Relaxed surfaces of Te2Yb4Si (I-42d)

Miller indices refer to the conventional cell with roughly a = 9.2 Å, c = 9.5 Å. A slab's termination, or an adsorbate's site, needn't be the most stable one. Unless it was free, the lattice is the bulk crystal's, which may come from another functional.

A (101) slab (8 Si, 16 Te and 32 Yb atoms), relaxed in r2SCAN with the first 18 atoms held:
56
Lattice="7.9254 0 0 2.4549 14.8768 0 0 0 28.2347" pbc="T T F"
Yb 6.654 7.158 12.347
Yb 3.919 14.596 12.347
Yb 2.692 7.101 12.38
Yb 7.882 14.54 12.38
Yb 2.44 3.086 13.444
Te 4.94 4.848 13.386
Yb 7.63 10.525 13.444
Te 2.204 12.287 13.386
Te 7.475 1.558 14.117
Te 4.74 8.997 14.117
Te 3.512 0.314 14.848
Yb 7.911 4.799 14.791
Te 8.702 7.753 14.848
Yb 5.176 12.237 14.791
Yb 5.088 2.721 15.888
Yb 3.667 6.421 15.855
Yb 2.353 10.159 15.888
Yb 8.858 13.859 15.855
Te 2.037 5.441 7.554
Te 3.502 11.232 8.274
Te 6.145 3.76 8.374
Yb 2.894 8.248 8.441
Yb 5.55 0.823 8.514
Yb 1.082 2.83 9.26
Yb 7.604 6.233 9.343
Yb 4.883 13.718 9.339
Yb 6.259 10.15 9.378
Yb 3.818 4.97 10.011
Yb 9.05 12.389 10.037
Si 7.698 0.235 10.163
Si 4.954 7.696 10.212
Te 8.837 9.112 10.749
Te 3.591 1.688 10.814
Yb 6.635 2.958 11.503
Yb 3.896 10.387 11.504
Si 6.125 12.295 11.622
Si 0.906 4.873 11.696
Si 2.194 3.968 16.552
Si 7.357 11.44 16.607
Yb 1.149 1.247 16.723
Yb 6.338 8.692 16.744
Te 3.454 12.865 17.368
Te 6.185 5.42 17.53
Si 3.412 8.756 18.035
Si 6.191 1.295 18.06
Yb 6.467 14.181 18.127
Yb 1.238 6.786 18.289
Yb 3.907 3.288 18.902
Yb 5.243 10.844 18.863
Yb 9.117 10.767 18.892
Yb 8.179 3.413 18.97
Yb 9.931 14.36 19.718
Yb 4.661 7.014 19.799
Te 2.135 1.012 19.883
Te 7.211 8.67 19.953
Te 2.327 5.222 20.694

A (001) slab (6 Si, 12 Te and 24 Yb atoms), relaxed in r2SCAN:
42
Lattice="9.0701 0 0 0 9.0701 0 0 0 29.2079" pbc="T T F"
Te 2.136 3.449 7.526
Yb 8.472 2.627 8.466
Yb 0.826 6.134 8.474
Yb 2.639 0.725 9.116
Si 9.06 8.901 9.052
Yb 6.375 8.429 9.397
Te 5.508 2.231 9.783
Te 3.677 6.884 9.767
Yb 2.805 3.963 10.583
Yb 6.16 5.062 10.818
Si 9.015 4.51 11.034
Yb 8.467 1.647 11.54
Yb 0.555 7.332 11.502
Te 2.288 1.025 12.288
Te 6.781 8.029 12.408
Yb 5.155 1.718 13.024
Yb 3.886 7.348 13.019
Si 4.546 4.532 13.385
Yb 1.744 3.917 13.782
Yb 7.384 5.126 13.789
Te 8.068 2.268 14.604
Te 1.042 6.803 14.604
Yb 1.744 0.618 15.425
Yb 7.384 8.48 15.419
Si 4.546 0.003 15.823
Yb 5.155 2.817 16.184
Yb 3.886 6.257 16.188
Te 6.781 5.577 16.8
Te 2.288 3.51 16.92
Yb 8.467 2.888 17.668
Yb 0.555 6.273 17.706
Si 9.015 0.025 18.174
Yb 6.16 8.544 18.39
Yb 2.805 0.572 18.624
Te 5.508 2.304 19.424
Te 3.677 6.721 19.441
Yb 6.375 5.176 19.811
Yb 2.639 3.81 20.092
Si 9.06 4.704 20.156
Yb 8.472 1.909 20.742
Yb 0.826 7.471 20.734
Te 2.136 1.086 21.682

A (101) slab (4 Si, 8 Te and 16 Yb atoms), relaxed in r2SCAN with the first 11 atoms held:
28
Lattice="7.9254 0 0 2.7353 7.4384 0 0 0 27.5611" pbc="T T F"
Yb 7.467 7.29 11.509
Si 3.682 2.569 11.681
Yb 0.769 1.277 12.347
Yb 2.189 4.977 12.38
Yb 5.871 3.355 13.444
Te 5.08 6.309 13.386
Te 6.307 0.115 14.117
Yb 3.417 1.643 14.791
Te 8.843 3.405 14.848
Yb 3.165 5.658 15.855
Yb 7.128 5.715 15.888
Te 3.529 3.81 7.564
Te 6.524 7.096 8.368
Yb 9.117 5.567 8.465
Yb 1.961 1.864 9.338
Yb 5.644 2.014 9.264
Yb 4.582 5.341 10.002
Si 10.333 7.345 10.2
Te 7.614 3.975 10.765
Si 4.922 3.415 16.624
Yb 7.154 1.522 16.723
Te 2.227 0.259 17.415
Si 8.842 6.214 18.06
Yb 2.033 3.5 18.194
Yb 4.786 1.248 18.879
Yb 6.153 4.831 18.911
Yb 3.048 6.831 19.743
Te 7.568 2.346 19.935

A (112) slab (6 Si, 12 Te and 24 Yb atoms), relaxed in r2SCAN with the first 14 atoms held:
42
Lattice="7.9254 0 0 0 12.8271 0 0 0 25.7374" pbc="T T F"
Yb 6.596 3.983 11.388
Yb 2.633 5.637 11.388
Yb 1.494 1.636 11.494
Yb 5.456 7.984 11.494
Si 3.682 3.207 12.616
Si 7.645 6.414 12.616
Te 6.248 10.502 13.04
Te 2.285 11.945 13.04
Yb 5.175 0.777 13.233
Yb 1.213 8.844 13.233
Te 7.675 2.325 14.076
Te 3.712 7.295 14.076
Yb 1.464 4.843 14.35
Yb 5.427 4.777 14.35
Yb 1.171 10.549 7.484
Yb 5.133 11.898 7.484
Yb 0.342 1.384 7.885
Yb 4.305 8.237 7.885
Si 6.469 9.655 8.942
Si 2.506 12.793 8.942
Te 1.061 4.063 9.199
Te 5.024 5.557 9.199
Yb 3.87 2.568 9.495
Yb 7.833 7.052 9.495
Te 6.37 0.907 10.286
Te 2.408 8.714 10.286
Yb 0.266 11.242 10.626
Yb 4.229 11.206 10.626
Yb 3.88 10.335 15.103
Yb 7.843 12.112 15.103
Yb 2.73 1.633 15.527
Yb 6.692 7.987 15.527
Si 1.004 9.708 16.244
Si 4.966 12.739 16.244
Te 3.617 4.216 16.817
Te 7.58 5.404 16.817
Yb 6.295 2.424 16.982
Yb 2.332 7.196 16.982
Yb 6.766 11.085 17.909
Yb 2.803 11.362 17.909
Te 0.769 0.762 17.954
Te 4.732 8.858 17.954

A (103) slab (8 Si, 16 Te and 32 Yb atoms), relaxed in r2SCAN with the first 25 atoms held:
56
Lattice="9.0701 0 0 4.5351 14.3798 0 0 0 27.3313" pbc="T T F"
Si 4.535 3.769 11.83
Te 6.803 0.067 11.867
Yb 1.706 4.466 11.991
Yb 7.364 9.266 12.01
Yb 3.927 11.612 12.006
Te 8.05 6.291 12.197
Yb 3.927 0.97 12.389
Yb 7.364 3.316 12.384
Yb 10.776 8.116 12.404
Te 6.803 12.516 12.528
Si 4.535 8.813 12.564
Yb 9.678 12.121 13.494
Te 1.02 2 13.666
Yb 5.143 6.259 13.838
Te 2.268 5.865 14.804
Si 9.07 9.567 14.767
Yb 7.364 0.685 14.947
Yb 3.927 3.031 14.943
Yb 6.241 10.265 14.928
Te 12.585 12.089 15.134
Yb 8.462 6.768 15.325
Yb 11.899 9.114 15.321
Yb 6.241 13.914 15.34
Si 4.535 0.232 15.501
Te 6.803 3.934 15.464
Yb 0.723 0.618 7.829
Te 5.658 4.74 7.771
Te 6.828 8.641 8.948
Te 3.729 0.405 8.952
Yb 8.401 5.681 9.037
Yb 3.037 3.602 9.101
Si 4.542 12.493 9.09
Yb 10.92 13.077 9.189
Yb 6.341 2.368 9.449
Yb 7.228 11.768 9.437
Yb 3.911 9.545 9.458
Te 2.212 6.713 9.561
Si 9.251 2.928 9.697
Yb 5.135 6.332 10.434
Te 10.066 10.616 10.683
Yb 0.602 0.402 10.991
Yb 9.68 3.593 16.35
Te 5.51 7.785 16.691
Yb 9.694 12.004 16.767
Si 9.17 1.044 17.668
Yb 6.306 1.623 17.876
Yb 2.667 6.65 17.894
Yb 8.444 8.848 17.868
Te 6.87 11.732 17.884
Yb 2.939 0.524 18.119
Yb 6.372 5.278 18.151
Si 9.06 5.925 18.236
Yb 3.979 12.615 18.153
Te 3.64 3.596 18.357
Te 11.326 9.885 18.463
Yb 9.661 3.417 19.521

A (103) slab (8 Si, 16 Te and 32 Yb atoms), relaxed in r2SCAN with the first 25 atoms held:
56
Lattice="9.0701 0 0 4.5351 14.3798 0 0 0 27.3313" pbc="T T F"
Si 4.535 3.769 11.83
Te 6.803 0.067 11.867
Yb 1.706 4.466 11.991
Yb 7.364 9.266 12.01
Yb 3.927 11.612 12.006
Te 8.05 6.291 12.197
Yb 3.927 0.97 12.389
Yb 7.364 3.316 12.384
Yb 10.776 8.116 12.404
Te 6.803 12.516 12.528
Si 4.535 8.813 12.564
Yb 9.678 12.121 13.494
Te 1.02 2 13.666
Yb 5.143 6.259 13.838
Te 2.268 5.865 14.804
Si 9.07 9.567 14.767
Yb 7.364 0.685 14.947
Yb 3.927 3.031 14.943
Yb 6.241 10.265 14.928
Te 12.585 12.089 15.134
Yb 8.462 6.768 15.325
Yb 11.899 9.114 15.321
Yb 6.241 13.914 15.34
Si 4.535 0.232 15.501
Te 6.803 3.934 15.464
Yb 0.723 0.62 7.827
Te 5.656 4.743 7.768
Te 3.73 0.407 8.944
Te 6.826 8.643 8.945
Yb 8.4 5.681 9.037
Yb 3.035 3.605 9.1
Si 4.541 12.497 9.085
Yb 10.918 13.076 9.192
Yb 7.224 11.77 9.438
Yb 6.337 2.373 9.451
Yb 3.911 9.545 9.457
Te 2.211 6.716 9.557
Si 9.249 2.928 9.691
Yb 5.133 6.333 10.434
Te 10.065 10.615 10.678
Yb 0.601 0.405 10.992
Yb 9.691 3.595 16.357
Te 5.51 7.776 16.686
Yb 9.698 12.022 16.781
Si 9.185 1.029 17.638
Yb 6.34 1.62 17.938
Yb 2.664 6.647 17.897
Yb 8.445 8.851 17.864
Te 6.869 11.727 17.875
Yb 2.951 0.532 18.117
Yb 6.37 5.254 18.172
Si 9.052 5.948 18.215
Yb 13.047 12.624 18.162
Te 3.594 3.604 18.316
Te 11.33 9.88 18.452
Yb 9.564 3.411 19.522

A (213) slab (10 Si, 20 Te and 40 Yb atoms), relaxed in r2SCAN with the first 28 atoms held:
70
Lattice="7.9254 0 0 -2.7353 19.6061 0 0 0 28.7216" pbc="T T F"
Si 3.682 5.319 12.104
Yb 2.721 16.81 12.55
Te 3.712 9.612 12.751
Yb -0.102 14.486 12.897
Yb 5.175 3.053 13.177
Yb 3.861 12.863 13.214
Te 2.285 1.388 13.306
Yb 5.427 7.194 13.503
Yb 1.464 7.258 13.491
Te 3.512 19.578 13.583
Te -0.251 4.734 13.706
Yb -1.242 10.58 13.77
Si 4.91 15.484 13.953
Yb -1.523 17.988 14.091
Si 0.947 12.337 14.569
Yb 2.721 4.222 15.015
Te 0.977 16.63 15.216
Yb -0.102 1.898 15.362
Yb 2.44 10.071 15.642
Yb 3.861 0.275 15.679
Te -0.45 8.406 15.771
Te 3.512 6.99 16.048
Yb 2.692 14.212 15.968
Yb -1.271 14.276 15.956
Te 4.94 11.752 16.172
Yb 3.949 17.598 16.235
Si 4.91 2.896 16.418
Yb 6.403 5.4 16.556
Yb 5.074 0.205 7.818
Yb 0.297 2.541 7.826
Yb -1.574 18.476 8.139
Te 1.055 5.391 8.577
Yb 1.564 16.344 8.965
Si 2.479 1.351 9.124
Yb 3.812 3.95 9.189
Si 3.725 17.952 9.732
Yb 5.586 9.648 10.238
Te 6.366 2.622 10.303
Yb 2.501 7.399 10.36
Yb 6.558 5.963 10.561
Te 2.297 13.98 10.768
Yb 5.099 15.504 10.765
Yb 0.276 0.228 11.064
Yb 4.239 0.183 11.073
Te -1.661 12.523 11.059
Te -0.33 17.287 11.232
Yb 1.441 3.602 11.338
Si -0.199 8.485 11.577
Yb 1.167 11.115 11.665
Si -1.725 19.436 16.929
Yb 5.066 9.036 17.725
Yb -0.018 11.354 17.703
Te 0.991 3.942 17.834
Yb 1.146 7.242 18.102
Yb -0.457 17.069 18.062
Te 4.785 15.346 18.18
Yb 6.639 1.459 18.406
Yb 2.951 1.56 18.503
Te 0.848 14.131 18.487
Te 2.081 18.679 18.519
Si 2.225 9.828 18.748
Yb 3.962 5.024 18.991
Yb 3.544 12.456 18.998
Si 6.152 6.96 19.298
Te 5.946 11.024 20.271
Yb -0.534 4.785 20.487
Yb 0.068 8.844 20.646
Te 5.075 2.766 20.72
Yb 4.024 8.564 20.707
Te 1.992 6.365 21.197
